Relaxed surfaces of SnPt2Mg2O10H4 (R-3)

Miller indices refer to the conventional cell with roughly a = 30.0 Å, c = 3.1 Å. A slab's termination, or an adsorbate's site, needn't be the most stable one. Unless it was free, the lattice is the bulk crystal's, which may come from another functional.

A (6-1-51) slab (48 H, 24 Mg, 120 O, 24 Pt and 12 Sn atoms), relaxed in r2SCAN with the first 89 atoms held:
228
Lattice="17.7268 0 0 -6.629 17.5101 0 0 0 25.1644" pbc="T T F"
O 10.27 1.402 10.599
O 5.76 7.556 10.64
H 10.442 11.984 10.629
O 2.154 2.535 10.707
O 3.876 5.176 10.662
Pt 11.824 0.157 10.85
Mg 3.724 1.206 10.94
H 5.196 3.504 11.007
Mg 16.231 3.614 10.952
O 5.382 0.014 11.079
H 1.305 2.31 11.101
Pt -2.26 6.548 11.139
Mg 9.746 14.575 11.136
O 6.806 16.42 11.065
Pt 7.884 12.04 11.198
Sn -2.942 9.556 11.29
Sn 5.921 9.556 11.29
Mg 2.097 4.537 11.444
Pt 3.959 7.072 11.382
Pt -3.624 12.563 11.441
O 13.09 1.588 11.501
O 5.037 2.692 11.514
H 10.537 16.801 11.479
Mg 14.748 0.396 11.64
Mg -4.388 15.498 11.628
H 6.647 15.608 11.572
Pt 6.648 1.445 11.73
O 6.083 11.556 11.94
O 7.966 13.935 11.918
O 9.689 16.577 11.872
O 8.202 0.2 11.981
H 1.401 7.127 11.951
O 2.139 6.527 12.147
O 4.062 9 12.078
O 16.001 1.958 12.172
O 0.216 4.038 12.153
H 16.763 1.389 12.316
O 15.31 4.872 12.305
O 7.958 2.872 12.369
O -0.7 6.896 12.389
O 14.626 7.838 12.478
H -1.849 16.005 12.49
H -5.262 17.484 12.519
Sn 9.608 1.602 12.592
O -1.31 9.79 12.605
O -3.83 10.923 12.579
H 0.123 3.229 12.665
H 14.436 4.708 12.694
O -2.039 12.875 12.706
O 11.259 0.331 12.815
O -4.44 13.818 12.796
H 2.453 1.814 12.868
O -2.723 15.841 12.879
O 3.216 1.245 13.012
O 10.449 14.186 13.038
O -5.356 16.675 13.032
O 8.526 11.713 13.107
O 11.015 3.003 13.203
O 6.505 9.157 13.244
H 11.186 13.586 13.234
O 2.899 4.137 13.312
O 4.621 6.778 13.266
Pt 12.569 1.758 13.455
Mg 4.469 2.807 13.544
H 5.941 5.105 13.612
Mg -0.751 5.216 13.556
O 14.179 0.511 13.67
O 6.127 1.615 13.683
H 2.05 3.912 13.705
Pt -1.515 8.15 13.743
Mg 10.491 16.176 13.74
Pt 8.629 13.642 13.802
Sn -2.197 11.157 13.894
Sn 6.666 11.157 13.894
Mg 2.841 6.138 14.048
Pt 4.704 8.673 13.986
Pt -2.879 14.165 14.045
H 0.184 0.893 14.084
O 13.835 3.189 14.105
O 5.782 4.293 14.119
Mg 15.492 1.997 14.244
Mg -3.643 17.099 14.232
H 7.391 17.209 14.177
Pt 7.392 3.046 14.334
O 17.062 0.668 14.477
O 6.828 13.157 14.545
O 8.711 15.537 14.523
O 8.947 1.801 14.585
H 2.146 8.729 14.555
H 11.163 12.968 7.049
H -5.408 15.521 7.119
H 9.216 10.359 7.238
H -3.37 12.542 7.239
O 3.028 15.011 7.209
O -0.224 17.17 7.175
O 14.865 3.512 7.308
H 0.98 0.798 7.391
O 14.705 6.375 7.391
Sn 1.392 16.114 7.401
O 13.998 9.57 7.524
O 8.695 11.079 7.604
O 6.809 8.726 7.665
O -4.218 12.475 7.686
O 3.119 3.766 7.871
O 4.995 5.98 7.912
O 10.823 13.363 7.854
O -4.975 15.575 7.971
O 2.812 17.504 8.021
O 1.533 1.016 8.144
O 5.932 14.984 8.179
Pt 4.32 16.183 8.185
H 4.44 1.802 8.32
H 5.762 14.063 8.414
Mg 15.345 2.077 8.53
Mg 9.083 12.858 8.537
Mg -3.746 17 8.501
Pt 14.655 4.836 8.616
Sn 5.274 7.814 8.63
Sn 14.225 7.872 8.592
Pt 7.07 10.419 8.581
H 9.617 15.125 8.603
Mg 1.532 2.92 8.756
Pt 3.322 5.398 8.766
O -2.078 15.937 8.773
O 4.264 1.048 8.903
Pt 13.456 10.863 8.861
Mg -5.204 13.822 8.932
O 5.713 17.458 8.91
O 8.857 14.881 9.148
Mg 7.286 16.145 9.105
Pt -0.778 17.312 9.133
O 15.191 0.258 9.3
O -0.546 2.53 9.313
H 0.763 5.507 9.286
O 7.25 12.334 9.299
O 5.318 9.907 9.369
O 0.824 16.094 9.4
H 9.408 17.312 9.358
H -0.226 1.63 9.45
O 1.443 4.866 9.527
O 3.378 7.386 9.467
H 11.642 15.689 9.726
O 7.2 1.319 9.774
O -1.516 5.311 9.776
O 14.538 3.208 9.919
O 13.89 6.26 9.91
H -2.656 14.516 9.881
Sn 8.809 0.073 9.991
O -1.978 8.192 10.006
O 13.232 9.223 9.977
O -2.798 11.295 10.084
O 12.577 12.162 10.177
O 3.871 16.28 10.171
H 1.598 0.131 10.272
O -3.509 14.224 10.276
H 13.689 3.01 10.352
O 7.775 10.149 10.414
O 11.59 15.041 10.443
O 9.693 12.572 10.452
O -4.208 17.198 10.503
O -0.992 3.56 14.732
O 0.971 5.678 14.734
O 2.893 8.14 14.729
H 5.531 0.18 14.837
O 4.809 10.564 14.765
H -0.159 3.121 14.936
O -1.676 6.494 14.914
O 0.003 8.541 15.019
O 8.698 4.428 15.082
O -2.346 9.414 15.098
O -0.644 11.482 15.212
O -3.16 12.518 15.18
Sn 10.52 3.256 15.287
H 15.165 6.386 15.286
O -1.301 14.451 15.276
O -1.948 17.502 15.27
O 12.084 1.905 15.404
O -3.621 15.4 15.41
H 0.919 5.033 15.455
H 1.709 1.547 15.719
O 11.957 4.592 15.723
O 9.208 13.325 15.718
O 11.14 15.841 15.659
H 3.09 3.349 15.804
O 7.264 10.804 15.817
O 2.031 0.648 15.863
O 3.955 2.931 15.869
O 5.323 8.379 15.89
H 11.82 15.2 15.897
Pt 13.464 3.392 16.013
O 3.674 5.841 16.023
Mg 5.186 4.549 16.058
O 6.705 3.139 16.233
O 15.055 2.061 16.25
Mg 0.054 6.889 16.27
Pt -0.879 9.846 16.329
Mg -0.046 0.27 16.429
Pt 9.261 15.311 16.419
H 2.91 5.618 16.572
Mg 3.486 7.872 16.646
Pt 5.51 10.297 16.604
Sn -1.638 12.839 16.592
Sn 7.31 12.898 16.554
Pt -2.067 15.873 16.571
Mg 3.852 1.109 16.655
H 14.863 1.284 16.798
Mg -1.366 3.619 16.794
Pt 8.145 4.231 16.997
O 14.559 4.537 16.959
H 6.743 6.405 17.01
O 0.021 2.16 17.087
O 9.753 3.337 17.211
O -0.161 5.115 17.207
O 6.526 5.481 17.177
O 1.751 7.351 17.339
O 7.589 14.73 17.274
O 9.465 16.941 17.318
O -0.946 8.228 17.5
O 5.774 11.988 17.52
O 3.877 9.646 17.577
O -1.41 11.14 17.664
H 0.624 2.364 17.803
O -2.116 14.335 17.796
H 3.365 10.369 17.947
O -2.284 17.198 17.881
H -1.784 8.179 17.969
H 0.266 5.193 18.061
H 1.416 7.747 18.146

A (51-61) slab (48 H, 24 Mg, 120 O, 24 Pt and 12 Sn atoms), relaxed in r2SCAN with the first 97 atoms held:
228
Lattice="17.7268 0 0 6.629 17.5101 0 0 0 26.7532" pbc="T T F"
O 12.69 0.148 11.233
Mg 17.589 5.552 11.25
O 12.693 10.089 11.246
Pt 5.158 2.301 11.276
O 11.6 2.569 11.252
O 14.048 7.375 11.323
H 16.149 7.87 11.314
O 15.709 4.695 11.375
O 20.507 9.234 11.523
Pt 18.706 8.353 11.62
H 19.16 16.839 11.73
O 9.769 0.829 11.78
Mg 2.234 2.897 11.846
O 8.78 3.29 11.824
O 16.886 7.425 11.761
Mg 8.125 16.74 11.803
H 15.615 3.873 11.866
O 21.784 12.111 11.908
Pt 9.634 13.981 11.901
Sn 11.061 11.157 12.049
Sn 19.924 11.157 12.049
H 17.604 0.932 12.232
Pt 12.487 8.333 12.197
O 18.064 10.203 12.19
O 6.712 1.515 12.274
Mg 13.258 1.907 12.253
O 5.723 3.976 12.318
Mg 13.996 5.575 12.295
O 22.962 14.89 12.337
H 2.962 5.476 12.369
Pt 21.142 13.962 12.478
O 19.341 13.081 12.575
O 17.511 0.11 12.723
O 3.892 2.235 12.847
Pt 10.334 2.504 12.822
H 5.973 14.444 12.784
O 8.074 14.94 12.775
Mg 22.259 16.762 12.849
O 2.803 4.657 12.865
O 9.428 12.225 12.852
H 17.946 3.053 13.037
O 10.902 9.322 13.046
H 11.457 6.115 13.138
O 20.48 15.776 13.066
O 13.766 3.738 13.223
O 12.331 6.536 13.167
O 14.828 1.1 13.334
H 15.677 1.552 13.311
Sn 7.374 3.203 13.351
H 16.798 4.854 13.392
O 17.646 5.306 13.369
O 18.708 2.668 13.48
O 9.046 17.38 13.536
H 3.291 0.291 13.565
O 18.624 8.14 13.637
H 14.529 3.353 13.666
O 10.475 14.594 13.656
O 11.945 1.749 13.838
Pt 4.413 3.902 13.88
O 10.855 4.171 13.856
Mg 16.844 7.154 13.854
O 13.303 8.977 13.927
H 15.404 9.472 13.918
O 11.948 11.691 13.851
O 14.964 6.296 13.98
O 19.763 10.835 14.128
Pt 17.962 9.954 14.225
H 11.786 0.93 14.334
Mg 0.751 0.831 14.407
O 9.024 2.43 14.385
O 8.036 4.891 14.429
O 16.141 9.026 14.365
Mg 19.217 4.499 14.45
H 14.87 5.474 14.471
O 21.039 13.713 14.513
Pt 8.889 15.583 14.506
Sn 10.316 12.759 14.654
Sn 19.179 12.759 14.654
H 16.859 2.533 14.836
Pt 11.743 9.935 14.801
O 17.32 11.805 14.794
O 5.967 3.116 14.878
Mg 12.513 3.509 14.857
O 4.979 5.577 14.922
Mg 13.252 7.177 14.9
O 22.217 16.491 14.942
H 19.944 7.077 14.973
Pt 20.397 15.564 15.082
O 18.596 14.683 15.179
O 16.766 1.711 15.327
Pt 9.59 4.105 15.427
H 22.955 16.046 15.389
O 7.329 16.541 15.38
Mg 14.885 0.854 15.453
O 3.148 3.837 15.451
O 19.785 6.258 15.469
O 8.684 13.827 15.456
H 4.724 2.074 7.342
H 9.506 16.944 7.432
H 1.122 1.675 7.469
H 11.118 14.076 7.642
O 4.423 1.267 7.769
H 16.218 2.524 8.104
O 2.048 5.121 8.109
O 10.323 13.981 8.172
O 1.328 2.117 8.294
O 11.64 11.264 8.27
O 9.117 16.879 8.307
O 13.389 8.484 8.525
O 14.613 5.855 8.563
O 12.264 0.642 8.707
O 16.373 3.232 8.731
Mg 18.288 3.886 8.682
H 16.785 6.199 8.743
O 3.363 7.578 8.743
Pt 5.94 0.564 8.944
Pt 19.361 6.672 9.03
Mg 2.897 1.214 9.12
O 4.617 10.568 9.086
O 9.658 1.821 9.239
O 17.506 5.765 9.228
Mg 9.011 15.162 9.196
Pt 10.365 12.31 9.292
Sn 11.958 9.581 9.362
H 7.225 16.633 9.382
Sn 20.741 9.387 9.453
Mg 14.812 4.139 9.577
Pt 13.343 6.812 9.556
O 18.788 8.597 9.617
O 5.864 13.23 9.609
Mg 13.916 0.339 9.734
O 6.463 2.334 9.708
O 14.149 17.4 9.668
H 3.771 3.873 9.774
H 6.688 12.761 9.804
Pt 21.872 12.239 9.929
O 20.074 11.392 10.001
O 7.193 15.916 10.03
Pt 11.144 0.998 10.168
O 3.553 3.06 10.248
O 8.826 13.366 10.153
O 4.524 0.646 10.308
H 1.011 1.303 10.282
O 10.211 10.59 10.278
Mg 23.117 15.041 10.31
H 22.972 17.463 10.274
O 14.408 2.18 10.435
H 12.256 4.606 10.449
O 11.682 7.773 10.424
O 22.193 16.906 10.38
H 15.366 2.078 10.484
O 13.149 4.966 10.526
O 21.29 14.122 10.471
Sn 8.237 1.57 10.654
H 17.637 3.162 10.742
O 18.413 3.731 10.786
O 1.724 1.05 10.885
O 19.358 6.582 11.023
O 11.172 12.999 10.975
O 9.823 15.77 10.967
H 10.687 16.196 11.061
H 10.687 7.705 15.667
O 11.551 8.143 15.736
O 10.204 10.918 15.728
O 19.744 17.334 15.677
O 12.985 5.363 15.812
O 14.058 2.677 15.914
Sn 6.585 4.825 15.899
H 14.824 3.259 15.968
H 17.016 4.339 15.963
O 17.951 4.2 16.136
O 1.587 1.457 16.17
H 2.467 1.857 16.229
O 17.812 9.794 16.23
O 16.9 6.994 16.283
O 9.697 16.149 16.274
H 16.107 6.455 16.38
Mg 15.988 8.867 16.393
O 11.165 13.326 16.425
O 11.178 3.359 16.458
H 13.645 5.1 16.471
Pt 3.622 5.502 16.521
O 10.07 5.768 16.463
O 12.547 10.547 16.552
O 14.182 7.995 16.68
O 19.027 12.524 16.702
O 7.2 6.578 16.829
Pt 17.23 11.676 16.772
H 10.95 2.554 16.94
Mg 18.497 5.958 16.944
H 14.687 11.148 16.901
O 8.266 4.085 16.978
Mg 17.644 2.302 17.117
O 15.513 10.681 17.093
O 20.311 15.322 17.086
Pt 8.038 17.125 17.142
Sn 18.359 14.529 17.249
H 14.151 7.269 17.318
Sn 9.416 14.343 17.339
Pt 11.008 11.607 17.41
O 14.954 0.649 17.475
O 5.208 4.721 17.504
O 4.184 7.206 17.485
Mg 12.355 8.743 17.507
Mg 11.735 5.215 17.575
O 16.757 13.347 17.616
Pt 19.733 17.247 17.671
O 2.297 5.335 17.936
Pt 8.693 5.812 17.944
H 15.671 0.22 17.97
Mg 14.161 2.537 18.025
O 16.082 3.161 18.026
O 18.005 16.337 17.956
O 17.877 0.576 18.136
O 7.99 15.448 18.173
Sn 5.786 6.529 18.349
O 13.338 4.297 18.371
O 12.225 7.031 18.407
O 9.729 12.655 18.427
O 11.056 9.94 18.536
O 12.685 1.284 18.594
H 16.26 3.862 18.654
O 10.233 5.15 19.033
H 10.251 9.825 19.047
H 13.596 4.797 19.147
H 11.827 6.988 19.279
O 7.414 6.182 19.43
H 9.949 4.426 19.599

A (70-71) slab (60 H, 30 Mg, 150 O, 30 Pt and 15 Sn atoms), relaxed in r2SCAN with the first 111 atoms held:
285
Lattice="18.723 0 0 -5.0423 18.0312 0 0 0 27.2993" pbc="T T F"
O 13.47 8.866 11.334
Pt 3.533 13.414 11.359
O 10.11 15.309 11.409
H 4.011 1.233 11.462
Mg 4.01 10.417 11.497
Mg 7.701 11.024 11.543
O 3.308 1.89 11.588
O 13.428 6.169 11.614
Pt 11.967 7.541 11.717
H 6.682 8.868 11.662
O 10.454 8.921 11.776
O 12.304 17.662 11.949
O 5.416 4.19 11.98
H 1.341 10.111 11.981
Pt 9.747 13.373 11.985
O 10.505 6.208 12.116
Mg 8.952 7.541 12.091
O 6.043 1.253 12.191
O 7.484 8.999 12.177
O 0.682 1.825 12.347
H 10.61 9.695 12.341
O 1.325 16.34 12.34
O 7.921 3.113 12.444
O 7.508 6.081 12.369
H 6.785 6.711 12.437
H 4.578 8.325 12.396
O 1.766 13.199 12.381
H 5.507 4.966 12.541
H 3.3 6.58 12.5
O 2.163 10.179 12.493
Sn 11.883 15.661 12.468
O 8.319 0.092 12.556
H -0.526 3.596 12.596
O 2.576 7.21 12.568
O 9.403 11.467 12.59
O 3.717 14.983 12.597
O 4.042 12.038 12.746
O 2.6 4.293 12.76
Mg 1.133 5.751 12.846
O -0.42 7.083 12.821
H 8.744 3.181 12.956
O 4.668 9.102 12.957
O 11.462 13.661 12.988
Pt -4.705 17.95 12.952
O -0.37 4.37 13.161
Pt 16.841 5.75 13.22
H 3.402 4.424 13.275
O 15.379 7.122 13.322
O 6.777 11.402 13.349
Mg 2.383 2.267 13.394
Mg 6.075 2.875 13.44
H 6.073 12.059 13.475
O 13.655 16.013 13.528
O 15.337 4.425 13.603
Pt 1.51 17.909 13.578
Sn 13.787 5.832 13.666
O 12.236 7.24 13.729
Sn 1.904 14.848 13.666
Pt 2.299 11.787 13.754
O 8.876 13.683 13.804
Mg 2.776 8.79 13.892
Mg 6.467 9.398 13.937
H -2.265 17.637 13.857
O 2.074 0.263 13.982
O 12.194 4.543 14.009
Pt 10.732 5.915 14.111
H 5.448 7.241 14.056
O 9.22 7.295 14.17
O 11.069 16.036 14.344
O 4.182 2.563 14.375
H 0.107 8.484 14.376
Pt 8.513 11.747 14.38
O 9.271 4.582 14.511
Mg 7.718 5.914 14.486
O 6.25 7.372 14.571
O -0.233 17.658 14.586
O 18.17 0.198 14.741
H 9.376 8.069 14.735
O 0.091 14.713 14.735
O 6.687 1.486 14.839
O 6.274 4.455 14.763
H 5.551 5.085 14.832
H 3.344 6.699 14.79
O 0.532 11.573 14.775
H 4.273 3.34 14.936
H 2.066 4.954 14.894
O 0.929 8.552 14.887
Sn 10.649 14.035 14.863
H 16.963 1.97 14.991
O 1.342 5.584 14.963
O 8.169 9.84 14.985
O 2.483 13.356 14.991
O 2.042 16.497 14.951
O 2.808 10.412 15.14
O 1.366 2.666 15.155
Mg -0.101 4.124 15.241
O 17.069 5.457 15.215
Pt 12.784 16.323 15.346
H 7.51 1.554 15.35
O 3.434 7.475 15.351
O 10.228 12.034 15.382
O 17.119 2.744 15.556
Pt 15.607 4.124 15.615
H 2.168 2.797 15.67
O 14.145 5.496 15.717
O 5.543 9.775 15.744
Mg 1.149 0.641 15.789
Mg 4.841 1.248 15.834
H 4.839 10.432 15.869
O 12.421 14.387 15.922
Pt 0.276 16.283 15.973
O 1.236 2.754 6.989
O 3.31 4.754 7.243
H 5.668 10.464 7.212
H 3.849 13.655 7.156
H 5.663 7.632 7.267
H 6.994 12.907 7.378
O 9.042 1.766 7.594
O 9.131 4.626 7.632
O 4.611 13.602 7.739
O 4.43 16.546 7.66
Sn 0.797 1.013 7.767
H 1.971 6.881 7.789
O 2.04 10.121 7.831
O 4.97 7.438 7.902
O 5.094 10.396 7.976
O -4.807 17.216 8.011
Pt 2.829 3.198 8.138
Mg 3.699 9.023 8.127
O 7.169 12.432 8.193
H 8.853 15.466 8.192
Mg 4.723 5.529 8.433
O 2.198 7.568 8.427
Pt 0.716 9.024 8.533
O -0.718 10.378 8.523
O 9.303 14.672 8.492
Sn 9.242 0.187 8.768
O 2.542 1.224 8.802
Mg 8.652 6.058 8.85
O 14.744 10.392 8.812
Pt 9.048 3.243 8.896
O -0.906 7.727 8.862
H 5.239 2.884 9.024
Sn -2.294 9.303 9.025
H 8.109 10.578 9.025
Mg 5.313 12.118 9.01
Pt 4.661 15.159 8.988
O 11.269 16.872 8.999
O 4.572 3.566 9.183
Mg 8.792 12.81 9.18
O 14.791 7.857 9.275
O 11.801 10.493 9.264
O 6.677 5.761 9.354
H 6.419 6.688 9.435
Pt 13.334 9.209 9.408
O -0.162 1.352 9.578
H 11.952 11.401 9.563
H 2.579 11.798 9.579
Pt 10.895 15.092 9.626
O 8.852 7.819 9.729
O 11.77 7.926 9.742
H 8.053 8.356 9.705
O 8.791 10.725 9.694
O 7.323 2.859 9.831
Mg 10.265 9.339 9.799
H 5.913 10.173 9.823
O 1.94 3.385 9.918
Sn 13.035 17.333 9.912
O 3.014 14.822 9.996
O 2.478 17.975 9.951
H 4.657 8.377 10.091
O 3.399 11.821 10.094
O 10.559 13.125 10.15
O 9.529 1.706 10.201
H 0.689 5.216 10.175
O 3.81 8.816 10.221
O 4.886 16.729 10.203
O 9.122 4.804 10.281
O 3.83 5.874 10.299
O 5.239 13.721 10.328
Mg 2.417 7.337 10.448
O 0.798 8.646 10.484
Pt 1.575 1.523 10.576
O 5.911 10.765 10.591
O 12.64 15.328 10.575
H 4.666 6.057 10.739
H 9.914 4.883 10.84
O 0.863 5.967 10.76
Pt -0.647 7.35 10.843
Mg 3.641 3.89 10.987
Mg 7.254 4.547 11.044
O -2.071 8.757 11.047
O 7.983 13.061 11.018
O -3.902 17.64 11.107
Pt 7.783 1.502 11.204
O 16.581 6.004 11.216
H 7.274 13.703 11.186
Sn 15.069 7.413 11.255
Sn 3.154 16.518 11.299
O 14.111 2.812 15.984
Sn 0.655 13.179 16.034
Sn 12.503 4.252 16.074
O 10.99 5.656 16.117
Pt 1.064 10.165 16.125
O 7.696 12.066 16.232
H -3.471 15.992 16.156
O 10.921 2.901 16.264
Mg 1.589 7.114 16.284
Mg 5.21 7.796 16.313
O -4.181 16.633 16.323
Pt 9.497 4.306 16.483
H -1.071 6.78 16.475
H 4.192 5.641 16.639
O 7.99 5.693 16.576
O 2.936 0.907 16.737
O 9.858 14.345 16.731
O 8.044 3.014 16.823
Pt 7.333 10.163 16.829
Mg 6.428 4.343 16.891
O -0.285 6.86 17.042
O -1.433 15.976 16.999
O 5.03 2.865 17.111
O 5.026 5.815 17.086
O -0.685 9.961 17.124
O -1.081 12.969 17.124
H 4.179 3.301 17.224
H 8.169 6.448 17.155
O 11.954 16.559 17.172
O 0.402 17.878 17.237
Sn 9.543 12.252 17.318
O 0.792 14.875 17.336
O 6.884 8.298 17.412
O 1.324 11.72 17.381
H 2.936 1.489 17.512
Mg 17.302 2.318 17.529
O 1.513 8.801 17.5
O 0.05 0.931 17.638
H 0.781 3.301 17.639
O 15.799 3.731 17.591
O -0.017 3.837 17.6
H 15.618 0.25 17.743
Pt 11.564 14.621 17.717
O 9.021 10.416 17.805
H 1.213 17.914 17.767
Pt 14.237 2.44 17.906
H 2.372 4.938 17.855
O 15.769 1.156 18.048
O 12.775 3.784 18.049
O 2.134 5.864 17.983
O 4.026 8.049 18.047
H 3.313 8.701 18.191
Mg 13.721 16.878 18.16
H 0.733 1.073 18.308
Sn 11.143 2.327 18.274
Pt -0.858 14.538 18.34
Mg -1.51 17.578 18.317
Pt -0.219 8.421 18.428
O 12.83 1.244 18.483
O 9.753 3.895 18.462
Mg 0.154 5.6 18.479
O 11.061 12.918 18.491
O 6.436 10.353 18.608
Sn -0.401 11.478 18.56
O 9.567 1.234 18.745
Pt 8.134 2.587 18.759
O 6.678 4.062 18.906
Mg 4.026 6.165 18.945
O 13.133 15.063 18.889
Pt 5.731 8.618 18.993
O -3.369 17.255 19.132
Mg 5.148 2.639 19.2
O 3.735 1.284 19.343
H 13.543 14.279 19.261
O 6.79 1.488 19.427
O 3.936 4.258 19.516
H 6.964 4.713 19.552
O -0.808 16.097 19.589
O -0.325 7.038 19.689
O -0.216 9.896 19.732
O -0.629 13.151 19.669
H -3.19 16.79 19.953
H 3.151 1.224 20.1
H 3.266 4.067 20.176
O 5.138 7.299 20.169
H -0.044 16.043 20.171
